Relaxed crystal structures

FeGaGe2 (P-3m1), relaxed in r2SCAN:
{"group": "P-3m1", "cell": {"a": 3.97, "c": 4.932}, "sites": [["Fe", "1a", 0, 0, 0], ["Ga", "1b", 0, 0, 0.5], ["Ge", "2d", "1/3", "2/3", 0.1871]]}

FeGaGe2 (P42/mnm), relaxed in r2SCAN:
{"group": "P4_2/mnm", "cell": {"a": 6.344, "c": 6.604}, "sites": [["Fe", "4f", 0.3363, 0.3363, 0], ["Ga", "4c", 0, 0.5, 0], ["Ge", "8j", 0.1496, 0.1496, 0.2643]]}

FeGaGe2 (I4/mmm), no spin, relaxed in r2SCAN:
{"group": "I4/mmm", "cell": {"a": 3.968, "c": 15.968}, "sites": [["Fe", "4e", 0, 0, 0.0863], ["Ga", "4c", 0, 0.5, 0], ["Ge", "8g", 0, 0.5, 0.1708]]}

FeGaGe2 (Cmcm), relaxed in r2SCAN:
{"group": "Cmcm", "cell": {"a": 3.97, "b": 187.468, "c": 3.969}, "sites": [["Ge", "4c", 0, 0.0038, 0.25], ["Ge", "4c", 0.5, 0.0114, 0.25], ["Ge", "4c", 0.5, 0.0191, 0.75], ["Ge", "4c", 0, 0.0267, 0.75], ["Ge", "4c", 0, 0.0343, 0.25], ["Ge", "4c", 0.5, 0.0419, 0.25], ["Ge", "4c", 0.5, 0.0496, 0.75], ["Ge", "4c", 0, 0.0572, 0.75], ["Ge", "4c", 0, 0.0648, 0.25], ["Ge", "4c", 0.5, 0.0724, 0.25], ["Ge", "4c", 0.5, 0.0801, 0.75], ["Ge", "4c", 0, 0.0877, 0.75], ["Ge", "4c", 0, 0.0953, 0.25], ["Ge", "4c", 0.5, 0.1029, 0.25], ["Ge", "4c", 0.5, 0.1106, 0.75], ["Ge", "4c", 0, 0.1182, 0.75], ["Ge", "4c", 0, 0.1258, 0.25], ["Ge", "4c", 0.5, 0.1335, 0.25], ["Ge", "4c", 0.5, 0.1412, 0.75], ["Ge", "4c", 0, 0.1488, 0.75], ["Ga", "4c", 0, 0.1566, 0.25], ["Ga", "4c", 0.5, 0.166, 0.25], ["Ga", "4c", 0, 0.1668, 0.75], ["Ga", "4c", 0, 0.1796, 0.25], ["Ga", "4c", 0.5, 0.1772, 0.75], ["Ga", "4c", 0.5, 0.1909, 0.25], ["Ga", "4c", 0, 0.1905, 0.75], ["Fe", "4c", 0, 0.1999, 0.25], ["Fe", "4c", 0.5, 0.1998, 0.75], ["Fe", "4c", 0.5, 0.2085, 0.25], ["Ga", "4c", 0, 0.2085, 0.75], ["Fe", "4c", 0, 0.2167, 0.25], ["Fe", "4c", 0.5, 0.2167, 0.75], ["Ga", "4c", 0.5, 0.225, 0.25], ["Fe", "4c", 0, 0.2249, 0.75], ["Fe", "4c", 0, 0.2334, 0.25], ["Fe", "4c", 0.5, 0.2333, 0.75], ["Fe", "4c", 0.5, 0.2417, 0.25], ["Ga", "4c", 0, 0.2417, 0.75], ["Fe", "4c", 0, 0.25, 0.25]]}

FeGaGe2 (P-3m1), relaxed in r2SCAN:
{"group": "P-3m1", "cell": {"a": 4.085, "c": 41.282}, "sites": [["Fe", "2d", "2/3", "1/3", 0.013], ["Ga", "2c", 0, 0, 0.0326], ["Fe", "2d", "1/3", "2/3", 0.045], ["Ga", "2d", "2/3", "1/3", 0.0753], ["Ga", "2d", "1/3", "2/3", 0.1047], ["Fe", "2d", "2/3", "1/3", 0.1377], ["Ga", "2c", 0, 0, 0.1532], ["Fe", "2d", "1/3", "2/3", 0.1625], ["Ge", "2d", "2/3", "1/3", 0.195], ["Ge", "2d", "2/3", "1/3", 0.254], ["Ge", "2d", "1/3", "2/3", 0.273], ["Ge", "2d", "1/3", "2/3", 0.3328], ["Ge", "2c", 0, 0, 0.352], ["Ge", "2c", 0, 0, 0.4116], ["Ge", "2d", "2/3", "1/3", 0.4308], ["Ge", "2d", "2/3", "1/3", 0.4904]]}

FeGaGe2 (P-3m1), relaxed in r2SCAN:
{"group": "P-3m1", "cell": {"a": 4.069, "c": 104.493}, "sites": [["Fe", "2d", "1/3", "2/3", 0.0046], ["Fe", "2c", 0, 0, 0.0114], ["Ga", "2d", "2/3", "1/3", 0.0201], ["Fe", "2d", "1/3", "2/3", 0.0275], ["Fe", "2c", 0, 0, 0.0354], ["Fe", "2d", "2/3", "1/3", 0.0456], ["Ga", "2d", "1/3", "2/3", 0.0511], ["Fe", "2c", 0, 0, 0.0581], ["Ga", "2d", "2/3", "1/3", 0.0701], ["Ga", "2c", 0, 0, 0.0816], ["Fe", "2d", "2/3", "1/3", 0.0946], ["Ga", "2d", "1/3", "2/3", 0.0998], ["Fe", "2c", 0, 0, 0.1048], ["Ga", "2d", "2/3", "1/3", 0.1179], ["Ga", "2c", 0, 0, 0.1289], ["Fe", "2d", "2/3", "1/3", 0.1419], ["Ga", "2d", "1/3", "2/3", 0.1474], ["Fe", "2c", 0, 0, 0.1524], ["Ga", "2d", "2/3", "1/3", 0.1654], ["Ga", "2c", 0, 0, 0.1761], ["Ge", "2c", 0, 0, 0.1993], ["Ge", "2d", "1/3", "2/3", 0.207], ["Ge", "2d", "1/3", "2/3", 0.2306], ["Ge", "2d", "2/3", "1/3", 0.2382], ["Ge", "2d", "2/3", "1/3", 0.2618], ["Ge", "2c", 0, 0, 0.2695], ["Ge", "2c", 0, 0, 0.293], ["Ge", "2d", "1/3", "2/3", 0.3007], ["Ge", "2d", "1/3", "2/3", 0.3242], ["Ge", "2d", "2/3", "1/3", 0.3319], ["Ge", "2d", "2/3", "1/3", 0.3555], ["Ge", "2c", 0, 0, 0.3631], ["Ge", "2c", 0, 0, 0.3867], ["Ge", "2d", "1/3", "2/3", 0.3943], ["Ge", "2d", "1/3", "2/3", 0.4179], ["Ge", "2d", "2/3", "1/3", 0.4256], ["Ge", "2d", "2/3", "1/3", 0.4493], ["Ge", "2d", "1/3", "2/3", 0.457], ["Ge", "2d", "1/3", "2/3", 0.4806], ["Ge", "2c", 0, 0, 0.4882]]}

FeGaGe2 (R-3m), relaxed in r2SCAN:
{"group": "R-3m", "cell": {"a": 4.11, "c": 61.616}, "sites": [["Fe", "6c", 0, 0, 0.6772], ["Ga", "6c", 0, 0, 0.0216], ["Fe", "6c", 0, 0, 0.3622], ["Ga", "6c", 0, 0, 0.7194], ["Ge", "6c", 0, 0, 0.4014], ["Ge", "6c", 0, 0, 0.4409], ["Ge", "6c", 0, 0, 0.1202], ["Ge", "6c", 0, 0, 0.1603]]}

FeGaGe2 (P4/nmm), relaxed in r2SCAN:
{"group": "P4/nmm", "origin": 1, "cell": {"a": 3.985, "c": 8.446}, "sites": [["Ga", "2a", 0, 0, 0], ["Fe", "2c", 0, 0.5, 0.1925], ["Ge", "4f", 0, 0, 0.3497]]}

FeGaGe2 (Cmmm), relaxed in r2SCAN:
{"group": "Cmmm", "cell": {"a": 4.124, "b": 11.207, "c": 2.763}, "sites": [["Fe", "2a", 0, 0, 0], ["Ga", "2c", 0.5, 0, 0.5], ["Ge", "4j", 0, 0.1812, 0.5]]}
